Relaxed structures: LaAlTe3

In LaAlTe3, every Al atom was replaced by Sc, Ga or In. Each began in the structure of LaAlTe3, and the atoms and the lattice relaxed within its symmetry.

LaAlTe3 (P3m1), relaxed in r2SCAN+D3(BJ) (GPAW):
{"group": "P3m1", "cell": {"a": 4.408, "c": 10.668}, "sites": [["Al", "1a", 0, 0, 0.6068], ["La", "1b", "1/3", "2/3", 0.1762], ["Te", "1a", 0, 0, 0.3677], ["Te", "1b", "1/3", "2/3", 0.706], ["Te", "1c", "2/3", "1/3", 0.0108]]}

LaInTe3 (P3m1), relaxed in r2SCAN+D3(BJ) (GPAW):
{"group": "P3m1", "cell": {"a": 4.564, "c": 10.558}, "sites": [["In", "1a", 0, 0, 0.6126], ["La", "1b", "1/3", "2/3", 0.1693], ["Te", "1a", 0, 0, 0.3525], ["Te", "1b", "1/3", "2/3", 0.7234], ["Te", "1c", "2/3", "1/3", 0.0097]]}

LaScTe3 (P3m1), held on the lattice of LaAlTe3, relaxed in PBE+D3(BJ) (VASP):
{"group": "P3m1", "cell": {"a": 4.375, "c": 10.479}, "sites": [["La", "1b", "1/3", "2/3", 0.1678], ["Sc", "1a", 0, 0, 0.6133], ["Te", "1a", 0, 0, 0.3581], ["Te", "1b", "1/3", "2/3", 0.7268], ["Te", "1c", "2/3", "1/3", 0.0015]]}
